Relaxed point defects in CuCd2GaS4 (I-42m)

Each is one defect in a periodic cell, named by the atoms that it adds and removes. Nearby atoms may have rearranged, and its site needn't be the most stable one. Unless it was free, the lattice is the bulk crystal's, which may come from another functional.

Ga in place of one S atom (Cd12Cu6Ga7S23, charge +3), relaxed in r2SCAN:
48
Lattice="2.7785 -8.3355 -5.6473 2.7785 8.3355 -5.6473 8.3355 -2.7785 5.6473" pbc="T T T"
Cd 5.565 -2.826 -8.512
S 4.106 -1.423 -6.973
S 6.919 -4.15 -6.894
S 9.653 -1.383 -6.909
S 4.262 4.081 -6.872
Ga 6.298 2.22 -6.101
Ga 5.554 -5.527 -5.684
Cu 8.329 -2.829 -5.663
Ga 5.234 -0.38 -5.391
S 9.754 -4.174 -4.452
S 12.401 -1.401 -4.494
S 4.137 6.93 -4.462
S 6.977 -6.813 -4.435
S 4.284 -4.06 -4.447
S 6.967 -1.389 -4.444
S 9.686 1.339 -4.435
S 4.186 1.355 -4.39
S 6.837 4.148 -4.4
Cd 2.558 -5.274 -3.266
Cd 5.863 -8.549 -3.162
Cd 11.087 2.752 -2.853
Cd 8.404 -5.509 -2.812
Cd 11.032 -2.735 -2.847
Cd 8.319 -0.006 -2.775
Cd 5.612 -2.753 -2.744
Cd 2.663 0.006 -2.711
Cd 5.544 2.715 -2.659
Cd 8.42 5.533 -2.718
S 9.706 -6.949 -1.223
S 7.034 -4.113 -1.213
S 4.172 -1.364 -1.215
S 9.708 -1.399 -1.204
S 6.975 1.356 -1.171
S 1.351 1.458 -1.187
S 9.76 4.088 -1.204
Ga 8.284 -8.322 -0.097
Ga 2.764 -2.711 -0.052
Cu 11.09 -11.096 -0.02
Cu 11.097 -5.556 -0.005
Cu 11.112 -0.036 -0.015
Ga 8.354 2.746 0.034
Ga 8.366 -2.746 0.067
Cu 5.539 0.013 0.064
Cu 5.832 -5.252 0.299
S 9.73 1.358 1.225
S 9.738 -4.159 1.27
S 6.917 -1.428 1.268
Cd 8.31 0.016 2.806

Ga in place of one S atom (Cd12Cu6Ga7S23, charge -1), relaxed in r2SCAN:
48
Lattice="2.7785 -8.3355 -5.6473 2.7785 8.3355 -5.6473 8.3355 -2.7785 5.6473" pbc="T T T"
Cd 5.534 -2.744 -8.491
S 6.969 -4.15 -6.951
S 9.433 -1.089 -6.974
S 4.454 3.909 -6.952
S 4.081 -1.466 -6.887
Ga 7.147 1.573 -6.488
Ga 5.599 -5.496 -5.711
Cu 8.337 -2.722 -5.685
Ga 5.572 -0.077 -5.698
Ga 10.975 0.054 -5.686
Ga 5.622 5.433 -5.663
Cu 2.864 2.78 -5.643
S 12.339 -1.408 -4.556
S 4.134 6.804 -4.583
S 6.95 -6.908 -4.5
S 4.176 -4.163 -4.499
S 9.732 -4.17 -4.479
S 4.129 1.309 -4.362
S 6.889 -1.511 -4.329
S 9.801 1.418 -4.264
S 7.007 4.268 -4.257
Cd 5.088 -8.017 -3.119
Cd 3.071 -5.979 -3.083
Cd 8.307 -5.54 -2.87
Cd 5.555 2.717 -2.868
Cd 5.516 -2.903 -2.768
Cd 11.11 -2.79 -2.827
Cd 8.304 -0.071 -2.842
Cd 2.782 -0.026 -2.749
Cd 11.288 2.663 -2.664
Cd 8.234 5.775 -2.659
S 9.641 -6.966 -1.259
S 9.683 4.139 -1.321
S 7.072 -4.106 -1.175
S 4.178 -1.454 -1.197
S 9.756 -1.375 -1.208
S 1.392 1.435 -1.226
S 6.965 1.379 -1.245
Cu 11.015 -5.582 -0.003
Cu 5.583 -0.024 0.003
Ga 8.34 2.779 -0.041
Ga 8.41 -2.741 0.059
Cu 5.772 -5.329 0.233
S 9.731 1.404 1.178
S 9.716 -4.178 1.307
S 6.972 -1.398 1.278
Cd 8.354 0.046 2.816
Cu 8.287 -2.794 5.572

Ga in place of one S atom (Cd12Cu6Ga7S23, charge -3), relaxed in r2SCAN:
48
Lattice="2.7785 -8.3355 -5.6473 2.7785 8.3355 -5.6473 8.3355 -2.7785 5.6473" pbc="T T T"
Cd 5.566 -2.681 -8.472
Cd 8.116 0.1 -8.446
Cd 5.613 2.464 -8.412
S 6.926 -4.183 -6.934
S 4.092 -1.442 -6.878
S 9.693 -1.448 -6.866
S 4.179 4.18 -6.871
Ga 7.281 1.695 -6.752
Ga 5.72 0.122 -5.936
Ga 5.539 -5.54 -5.691
Ga 11.009 -0.052 -5.666
Ga 5.559 5.499 -5.657
Cu 8.306 -2.819 -5.605
Cu 2.826 2.813 -5.588
S 6.932 -6.967 -4.566
S 4.1 -4.231 -4.507
S 12.409 -1.398 -4.491
S 4.19 6.903 -4.499
S 9.702 -4.249 -4.384
S 6.871 -1.517 -4.362
S 4.132 1.351 -4.392
S 9.811 1.389 -4.316
S 6.97 4.278 -4.297
Cd 5.49 -2.942 -2.851
Cd 8.285 -0.083 -2.93
Cd 5.529 2.746 -2.894
Cd 8.171 -5.628 -2.843
Cd 11.141 -2.805 -2.836
Cd 2.823 0.009 -2.792
S 9.777 -1.321 -1.255
S 1.361 1.392 -1.251
S 6.992 1.398 -1.296
S 9.605 -6.985 -1.248
S 7.051 -4.079 -1.17
S 4.174 -1.469 -1.244
S 9.694 4.129 -1.226
Cu 5.591 -0.018 -0.079
Cu 11.032 -5.594 -0.018
Ga 8.438 -2.7 -0.025
Ga 8.308 2.765 0
Cu 11.084 5.542 -0.01
Cu 5.78 -5.325 0.263
S 9.723 -4.131 1.248
S 7.003 -1.368 1.216
S 9.702 1.428 1.245
Cd 8.329 0.051 2.843
Cd 8.411 -5.549 2.875
Cd 5.608 -2.683 2.881

Ga in place of one S atom (Cd12Cu6Ga7S23, charge -2, atomic moments summing to 0.6 μB), relaxed in r2SCAN:
48
Lattice="2.7785 -8.3355 -5.6473 2.7785 8.3355 -5.6473 8.3355 -2.7785 5.6473" pbc="T T T"
Cd 5.784 2.366 -8.611
Cd 5.548 -2.707 -8.479
S 6.946 -4.167 -6.941
S 4.079 -1.458 -6.875
S 9.569 -1.26 -6.935
S 4.338 4.038 -6.924
Ga 7.184 1.614 -6.603
Ga 5.613 0.02 -5.778
Ga 5.571 -5.517 -5.698
Ga 10.993 0.007 -5.679
Ga 5.59 5.459 -5.653
Cu 8.323 -2.762 -5.65
Cu 2.852 2.805 -5.631
S 6.948 -6.933 -4.528
S 4.143 -4.194 -4.495
S 12.367 -1.414 -4.531
S 4.159 6.856 -4.542
S 9.716 -4.204 -4.438
S 4.115 1.334 -4.361
S 6.874 -1.504 -4.347
S 9.815 1.406 -4.288
S 6.999 4.269 -4.279
Cd 5.198 -8.089 -2.97
Cd 8.253 -5.577 -2.854
Cd 8.295 -0.065 -2.892
Cd 5.546 2.739 -2.886
Cd 5.505 -2.913 -2.803
Cd 11.123 -2.797 -2.825
Cd 2.79 -0.017 -2.762
Cd 11.249 2.714 -2.704
S 9.631 -6.973 -1.253
S 6.971 1.388 -1.269
S 9.683 4.12 -1.279
S 7.063 -4.09 -1.177
S 4.171 -1.463 -1.215
S 9.764 -1.34 -1.237
S 1.376 1.416 -1.231
Cu 11.068 5.534 -0.056
Cu 11.021 -5.587 0
Ga 8.423 -2.714 0.012
Cu 5.586 -0.028 -0.039
Ga 8.32 2.765 -0.017
Cu 5.781 -5.339 0.236
S 6.99 -1.385 1.247
S 9.721 1.415 1.21
S 9.707 -4.151 1.279
Cd 8.346 0.048 2.828
Cd 5.535 -2.625 2.941

Ga in place of one Cu atom (Cd12Cu5Ga7S24, charge +2), loosely relaxed in r2SCAN:
48
Lattice="2.7785 -8.3355 -5.6473 2.7785 8.3355 -5.6473 8.3355 -2.7785 5.6473" pbc="T T T"
Cd 5.499 -2.811 -8.399
S 6.918 -4.209 -6.867
S 9.73 -1.409 -6.884
S 4.158 4.18 -6.875
S 4.177 -1.374 -6.846
S 6.929 1.37 -6.835
Ga 5.576 -5.534 -5.571
Cu 8.309 -2.789 -5.649
Ga 5.552 -0.008 -5.608
Cu 2.778 2.764 -5.645
Cu 8.333 2.78 -5.638
S 6.94 -6.949 -4.418
S 4.158 -4.181 -4.411
S 9.737 -4.169 -4.426
S 6.934 -1.389 -4.412
S 12.522 -1.415 -4.407
S 9.748 1.349 -4.43
S 4.176 1.388 -4.408
S 6.908 4.192 -4.418
S 4.147 6.958 -4.402
Cd 2.815 -0.063 -2.886
Cd 5.582 -8.271 -2.769
Cd 2.839 -5.535 -2.762
Cd 8.33 -5.543 -2.818
Cd 5.568 -2.778 -2.82
Cd 11.073 -2.84 -2.768
Cd 8.334 -0.019 -2.83
Cd 5.555 2.768 -2.82
S 9.732 4.174 -1.253
S 9.725 -6.969 -1.235
S 6.947 -4.165 -1.228
S 4.156 -1.383 -1.227
S 9.722 -1.39 -1.235
S 1.379 1.374 -1.243
S 6.992 1.426 -1.241
Ga 8.31 -8.324 -0.069
Ga 2.805 -2.8 -0.068
Cu 11.107 -5.56 -0.002
Ga 8.34 -2.782 -0.038
Cu 5.577 0.026 -0.025
Ga 8.313 2.75 0.062
S 9.707 -4.154 1.202
S 6.967 -1.395 1.181
S 9.738 1.402 1.233
Cd 5.531 -2.714 2.746
Cd 8.392 -5.599 2.752
Cd 8.28 0.022 2.763
Ga 8.333 -2.788 5.632

Ga in place of one Cd atom (Cd11Cu6Ga7S24, charge +1), relaxed in r2SCAN:
48
Lattice="2.7785 -8.3355 -5.6473 2.7785 8.3355 -5.6473 8.3355 -2.7785 5.6473" pbc="T T T"
Cu 5.564 0.034 -11.222
Cd 5.56 -2.81 -8.467
Cd 8.365 -0.049 -8.488
Ga 5.56 2.77 -8.473
S 6.819 1.445 -7.037
S 4.286 4.081 -7.046
S 6.89 -4.19 -6.811
S 4.168 -1.431 -6.847
S 9.773 -1.377 -6.84
Ga 5.494 0.013 -5.657
Ga 5.537 -5.608 -5.606
Cu 2.772 -2.822 -5.588
Cu 8.337 -2.782 -5.642
S 6.914 -1.344 -4.461
S 9.693 1.39 -4.458
S 6.947 -6.942 -4.392
S 9.776 -4.165 -4.424
S 4.167 1.406 -4.425
S 6.936 4.151 -4.422
S 4.202 6.87 -4.439
S 4.079 -4.289 -4.261
S 12.585 -1.275 -4.262
Cd 8.368 -5.539 -2.825
Cd 11.126 -2.81 -2.787
Cd 5.566 -2.745 -2.832
Cd 2.762 0.015 -2.828
Cd 8.317 0.001 -2.833
Cd 5.533 2.793 -2.79
S 6.957 -4.147 -1.255
S 9.703 -1.405 -1.254
S 9.742 -6.968 -1.234
S 4.159 -1.384 -1.242
S 1.383 1.401 -1.21
S 6.967 1.417 -1.228
S 9.758 4.179 -1.205
Cu 5.509 -5.568 -0.082
Cu 11.148 0.003 -0.081
Ga 8.355 -8.291 0.013
Ga 2.832 -2.806 -0.033
Ga 8.331 -2.776 -0.009
Cu 5.563 0.009 -0.003
Ga 8.365 2.782 -0.01
S 9.706 -4.15 1.232
S 6.955 -1.404 1.222
S 9.756 1.387 1.186
Cd 8.3 -5.552 2.79
Cd 5.574 -2.792 2.822
Cd 8.359 -0.002 2.785

Ga in place of one Cd atom (Cd11Cu6Ga7S24, charge -1), relaxed in r2SCAN:
48
Lattice="2.7785 -8.3355 -5.6473 2.7785 8.3355 -5.6473 8.3355 -2.7785 5.6473" pbc="T T T"
Cd 5.581 -2.755 -8.482
S 7.039 -4.175 -6.982
S 4.196 -1.349 -6.906
S 9.679 -1.347 -6.923
S 6.936 1.332 -6.749
S 4.069 4.235 -6.67
Ga 5.623 -5.521 -5.764
Cu 8.342 -2.773 -5.656
Ga 11.087 -0.031 -5.669
Ga 5.605 -0.07 -5.599
Cu 8.336 2.754 -5.62
Ga 5.508 5.59 -5.589
S 4.272 -4.134 -4.644
S 6.938 -6.917 -4.466
S 12.481 -1.368 -4.502
S 9.754 -4.162 -4.42
S 4.196 1.317 -4.395
S 9.759 1.354 -4.386
S 6.952 4.22 -4.419
S 4.171 7.029 -4.39
S 6.936 -1.47 -4.338
Cd 8.33 -5.544 -2.863
Cd 11.175 -2.717 -2.86
Cd 5.631 2.734 -2.888
Cd 5.509 -8.21 -2.814
Ga 2.818 -5.425 -2.8
Cd 5.473 -2.904 -2.829
Cd 2.781 -0.044 -2.825
Cd 8.35 -0.038 -2.82
Cd 11.165 2.716 -2.783
Cd 8.324 5.575 -2.795
S 9.664 -6.957 -1.253
S 1.425 1.399 -1.279
S 9.703 4.137 -1.252
S 6.953 -4.192 -1.221
S 4.146 -1.442 -1.225
S 9.717 -1.437 -1.207
S 6.979 1.379 -1.226
Cu 11.103 -5.545 -0.058
Ga 8.328 -2.815 0.005
Cu 5.553 -0.024 -0.012
Ga 8.337 2.782 0.003
Cu 11.076 -0.054 0.073
S 9.705 -4.193 1.23
S 6.962 -1.421 1.228
S 9.673 1.413 1.277
Cd 8.304 -0.004 2.838
Cu 8.324 -2.755 5.612

Cd in place of one Cu atom (Cd33Cu15Ga16S64, charge +1), relaxed in r2SCAN:
128
Lattice="11.114 11.114 0 -11.114 11.114 0 0 11.114 11.2946" pbc="T T T"
Ga -8.276 13.947 0.017
Cu -5.555 16.669 0.011
Ga -2.84 19.389 0.02
S 1.41 4.159 1.217
S -1.402 6.957 1.219
S 4.159 6.959 1.222
S -4.152 9.703 1.222
S 1.405 9.707 1.219
S 6.95 9.705 1.22
S -6.947 12.517 1.216
S -1.401 12.513 1.216
S 4.153 12.519 1.212
S -4.152 15.264 1.226
S 1.405 15.262 1.214
S 6.929 15.292 1.219
S 4.18 18.041 1.213
S -1.407 18.062 1.218
S 1.516 20.702 1.349
S 9.589 12.63 1.352
Cd -2.786 5.573 2.81
Cd 2.788 5.579 2.822
Cd -5.549 8.332 2.81
Cd -0.003 8.344 2.811
Cd 5.537 8.334 2.833
Cd -2.779 11.12 2.809
Cd 2.775 11.123 2.801
Cd -5.543 13.907 2.827
Cd -0.002 13.897 2.804
Cd 5.537 13.899 2.814
Cd -2.789 16.66 2.831
Cd 2.778 16.66 2.811
Cd -8.27 11.159 2.873
Cd -11.07 13.963 2.876
Cd -0.053 19.388 2.884
Cd -2.845 22.18 2.885
S 1.359 6.93 4.406
S -1.384 9.735 4.406
S 4.168 9.746 4.409
S -4.187 12.476 4.408
S 1.374 12.493 4.401
S 6.911 12.503 4.421
S -6.943 15.29 4.41
S -1.375 15.288 4.41
S 4.174 15.293 4.415
S 9.71 15.304 4.419
S -4.19 18.042 4.411
S 1.386 18.027 4.42
S 6.925 18.041 4.411
S -1.385 20.846 4.435
S 4.188 20.825 4.419
S 1.368 23.595 4.418
Ga -0.005 5.549 5.634
Cu -2.782 8.331 5.625
Cu 2.775 8.33 5.624
Ga -0.001 11.114 5.61
Ga 5.551 11.11 5.639
Cu -8.336 13.891 5.646
Cu -2.787 13.894 5.626
Cu 2.775 13.891 5.63
Ga -5.564 16.665 5.64
Ga -0.003 16.664 5.64
Ga 5.555 16.666 5.641
Cu 2.776 19.441 5.648
Ga 5.551 22.219 5.635
Cu -2.784 25 5.649
Cu -2.791 19.435 5.654
Ga -0.001 22.222 5.666
S 1.378 9.737 6.849
S -1.375 12.49 6.851
S 4.194 12.505 6.859
S -4.179 15.292 6.865
S 1.395 15.306 6.858
S 6.937 15.292 6.865
S -6.936 18.047 6.866
S -1.369 18.042 6.871
S 4.183 18.043 6.868
S 9.723 18.03 6.853
S 1.379 20.842 6.872
S 6.923 20.832 6.851
S -4.181 20.855 6.867
S -1.38 23.598 6.875
S 4.176 23.589 6.866
S 1.367 26.4 6.864
Cd -2.846 11.167 8.398
Cd -5.574 13.902 8.445
Cd -0.051 13.964 8.402
Cd -8.336 16.663 8.446
Cd -11.071 19.392 8.398
Cd -8.272 22.182 8.403
Cd -2.79 16.687 8.453
Cd 2.777 16.691 8.468
Cd 8.336 16.664 8.464
Cd -5.546 19.444 8.451
Cd -0.004 19.452 8.47
Cd 5.544 19.456 8.461
Cd -2.781 22.227 8.471
Cd 2.77 22.232 8.47
Cd -5.54 25.01 8.465
Cd -0.002 25.005 8.469
S 1.514 12.63 9.931
S 9.592 20.711 9.932
S 4.141 26.374 10.038
S -1.416 15.274 10.065
S 4.176 15.29 10.054
S 6.931 18.049 10.055
S -4.16 18.071 10.052
S 1.398 18.073 10.063
S -6.956 20.812 10.064
S -1.409 20.819 10.06
S 4.147 20.824 10.057
S -4.158 23.626 10.063
S 1.391 23.623 10.06
S 6.939 23.633 10.059
S -1.408 26.375 10.058
S 1.397 29.171 10.059
Cu -5.569 16.659 11.246
Cd -0.003 11.115 11.292
Ga -2.846 13.948 11.26
Cu -0.003 16.679 11.288
Ga -8.283 19.382 11.258
Ga -2.78 19.444 11.283
Ga 2.778 19.448 11.289
Cu -5.547 22.219 11.287
Cu -0.005 22.221 11.289
Cu 5.543 22.225 11.288
Ga -2.78 25.001 11.289
Ga 2.774 25.003 11.271
Cu -0.008 27.77 11.29

One Cu vacancy (Cd32Cu15Ga16S64, charge -1), relaxed in r2SCAN:
127
Lattice="11.114 11.114 0 -11.114 11.114 0 0 11.114 11.2946" pbc="T T T"
Cu 0 5.552 0
Ga -2.781 8.331 0.004
Cu -5.565 11.108 0
Cu -0.003 11.109 -0.001
Cu 5.56 11.11 0.001
Ga 2.778 13.889 0.005
Ga 8.326 13.901 0.038
Cu -5.559 16.667 0.021
Ga 2.788 19.433 0.037
S 1.422 4.162 1.224
S -1.396 6.961 1.234
S 4.154 6.964 1.235
S -4.15 9.708 1.237
S 1.406 9.708 1.233
S 6.956 9.694 1.225
S -6.951 12.53 1.219
S -1.401 12.513 1.23
S 4.155 12.512 1.235
S 9.698 12.537 1.183
S -4.147 15.259 1.237
S 1.402 15.26 1.237
S 6.935 15.292 1.238
S 4.184 18.041 1.235
S -1.416 18.062 1.22
S 1.43 20.799 1.191
Cd -0.026 2.762 2.766
Cd 2.773 5.558 2.824
Cd -0.004 8.344 2.836
Cd 5.561 8.351 2.826
Cd -8.36 11.092 2.764
Cd -2.777 11.115 2.833
Cd 2.777 11.12 2.835
Cd 8.365 11.147 2.765
Cd -5.567 13.889 2.824
Cd -0.004 13.894 2.836
Cd 5.563 13.899 2.832
Cd -2.772 16.679 2.823
Cd 2.779 16.679 2.83
Cd 8.336 16.67 2.829
Cd 0.024 19.477 2.767
Cd 5.547 19.452 2.829
S 1.373 6.932 4.423
S -1.378 9.74 4.434
S 4.172 9.732 4.428
S -4.186 12.489 4.422
S 1.364 12.481 4.43
S 6.932 12.469 4.407
S -6.936 15.295 4.42
S -1.388 15.288 4.428
S 4.17 15.286 4.429
S 9.75 15.29 4.409
S -4.189 18.04 4.417
S 1.354 18.044 4.407
S 6.931 18.047 4.424
S -1.382 20.847 4.389
S 4.172 20.865 4.408
S 1.373 23.602 4.385
Ga 5.556 11.113 5.648
Cu -8.343 13.881 5.628
Cu 8.341 13.884 5.628
Ga -5.558 16.668 5.648
Ga 0 16.666 5.647
Ga 5.556 16.666 5.647
Ga 11.11 16.667 5.647
Cu -2.774 19.45 5.63
Cu 2.772 19.45 5.628
Ga -0.001 22.225 5.606
Ga 5.554 22.221 5.645
Ga -0.003 11.111 5.686
Cu -2.778 13.88 5.664
Cu 2.77 13.882 5.666
Cu 8.337 19.449 5.664
Cu -8.345 19.451 5.665
S 1.379 9.735 6.906
S -1.377 12.488 6.909
S 4.181 12.469 6.889
S -4.18 15.295 6.876
S 1.362 15.29 6.885
S 6.943 15.288 6.866
S -6.929 18.041 6.878
S -1.377 18.046 6.872
S 4.179 18.048 6.869
S 9.756 18.046 6.886
S -4.174 20.845 6.867
S 1.375 20.855 6.86
S 6.936 20.864 6.883
S -1.368 23.595 6.863
S 4.181 23.604 6.87
S 1.383 26.402 6.866
Cd 2.749 11.147 8.531
Cd -5.551 13.889 8.471
Cd 0.024 13.873 8.528
Cd 5.552 13.898 8.463
Cd -2.774 16.672 8.473
Cd 2.776 16.67 8.465
Cd 8.332 16.684 8.465
Cd -5.563 19.462 8.47
Cd 0.002 19.457 8.459
Cd 5.562 19.452 8.464
Cd 11.086 19.478 8.527
Cd -2.778 22.235 8.46
Cd 2.774 22.232 8.462
Cd 8.353 22.206 8.528
Cd -0.001 25.008 8.459
Cd 2.767 27.794 8.471
S 1.413 12.536 10.111
S -1.421 15.277 10.071
S 4.178 15.294 10.055
S 6.924 18.042 10.058
S -4.156 18.076 10.061
S 1.396 18.076 10.06
S -6.959 20.806 10.069
S -1.409 20.821 10.061
S 4.147 20.824 10.058
S 9.68 20.8 10.1
S -4.159 23.624 10.06
S 1.398 23.628 10.065
S 6.946 23.643 10.074
S -1.409 26.373 10.055
S 4.143 26.373 10.057
S 1.409 29.175 10.073
Ga 2.787 13.901 11.251
Cu -5.559 16.666 11.275
Ga 2.779 19.446 11.29
Ga 8.321 19.435 11.253
Ga -2.783 25.001 11.289
Cu -0.005 27.78 11.293

Cu in place of one Cd atom (Cd31Cu17Ga16S64, charge -1), relaxed in r2SCAN:
128
Lattice="11.114 11.114 0 -11.114 11.114 0 0 11.114 11.2946" pbc="T T T"
Cu 5.544 5.554 0.004
Ga -2.775 8.321 0.007
Ga 2.775 8.322 0.002
Ga 8.333 8.34 0.002
Cu 5.567 11.108 0.003
Ga 2.767 19.453 0.006
Ga 2.715 2.798 0.064
Cu 0.028 5.505 0.059
Cu 11.081 11.159 0.055
Ga 8.39 13.865 0.059
S -1.405 6.946 1.231
S 4.139 6.947 1.245
S -4.156 9.705 1.225
S 1.402 9.703 1.234
S 6.982 9.721 1.246
S -6.969 12.507 1.227
S -1.403 12.513 1.227
S 4.158 12.515 1.227
S -4.154 15.26 1.231
S 1.406 15.264 1.23
S 6.969 15.269 1.229
S -1.399 18.073 1.23
S 4.158 18.071 1.223
S 1.406 20.831 1.233
S 1.288 4.027 1.347
S 9.824 12.637 1.335
Cd 2.703 5.502 2.788
Cd -0.004 8.318 2.828
Cd 5.556 8.343 2.818
Cd -2.786 11.114 2.823
Cd 2.781 11.112 2.822
Cd 8.414 11.18 2.791
Cd -5.588 13.895 2.821
Cd -0.004 13.897 2.824
Cd 5.577 13.898 2.822
Cu 11.107 13.897 2.824
Cd -2.784 16.679 2.821
Cd 2.784 16.677 2.824
Cd -0.004 19.474 2.828
Cd 5.554 19.453 2.83
Cd 8.397 16.6 2.855
Cd 2.715 22.304 2.855
S 9.855 15.177 4.302
S 1.247 23.712 4.303
S 1.375 6.92 4.417
S -1.384 9.733 4.419
S 4.175 9.732 4.423
S -4.192 12.487 4.412
S 1.37 12.484 4.417
S 6.94 12.482 4.411
S -6.955 15.294 4.414
S -1.385 15.292 4.419
S 4.178 15.288 4.417
S -4.19 18.043 4.42
S 1.369 18.042 4.417
S 6.939 18.023 4.4
S -1.387 20.855 4.42
S 4.161 20.864 4.403
Cu 2.768 8.328 5.648
Ga -0.006 11.109 5.649
Ga 5.565 11.117 5.636
Cu -2.787 13.888 5.649
Cu 8.384 13.92 5.585
Ga 11.088 16.608 5.58
Ga -5.572 16.657 5.634
Ga 5.565 16.664 5.644
Cu -2.776 19.445 5.649
Cu 8.33 19.433 5.646
Cu 2.779 19.451 5.646
Ga 5.544 22.223 5.641
Ga 0.025 22.279 5.583
Cu 2.724 24.968 5.589
Cu 2.779 13.885 5.652
Ga 0 16.665 5.651
S 1.374 9.738 6.879
S -1.375 12.487 6.881
S 4.19 12.485 6.882
S -4.185 15.294 6.877
S 1.379 15.291 6.88
S 6.949 15.28 6.857
S -6.931 18.041 6.875
S -1.37 18.04 6.884
S 4.185 18.037 6.879
S 9.746 18.017 6.855
S -4.18 20.849 6.873
S 1.376 20.871 6.855
S 6.934 20.852 6.874
S -1.375 23.606 6.863
S 4.172 23.608 6.86
S 1.378 26.398 6.861
Cd 2.768 11.135 8.482
Cd -0.002 13.897 8.489
Cd 5.547 13.92 8.479
Cd -2.778 16.662 8.483
Cd 2.776 16.675 8.488
Cd 8.332 16.676 8.459
Cd 11.091 19.445 8.461
Cd -5.559 19.453 8.468
Cd 0.02 19.462 8.462
Cd 5.557 19.453 8.471
Cd -2.769 22.24 8.459
Cd 2.777 22.232 8.46
Cd 8.332 22.232 8.484
Cd -0.003 25.01 8.45
Cd 5.565 24.991 8.476
Cd 2.759 27.782 8.457
S 1.387 12.512 10.077
S -1.403 15.266 10.074
S 4.123 15.259 10.088
S -4.163 18.072 10.066
S 1.385 18.058 10.085
S 6.956 18.069 10.067
S -6.969 20.819 10.062
S -1.411 20.816 10.059
S 4.147 20.821 10.066
S 9.715 20.831 10.081
S -4.162 23.629 10.059
S 1.393 23.626 10.062
S 6.976 23.631 10.086
S -1.409 26.377 10.06
S 4.145 26.374 10.057
S 1.395 29.188 10.061
Cu -5.566 22.228 11.291
Cu -0.005 22.218 11.292
Ga -2.784 25.002 11.288
Ga 2.776 24.998 11.289
Cu -0.003 27.783 11.29
Cu 5.556 27.773 11.292
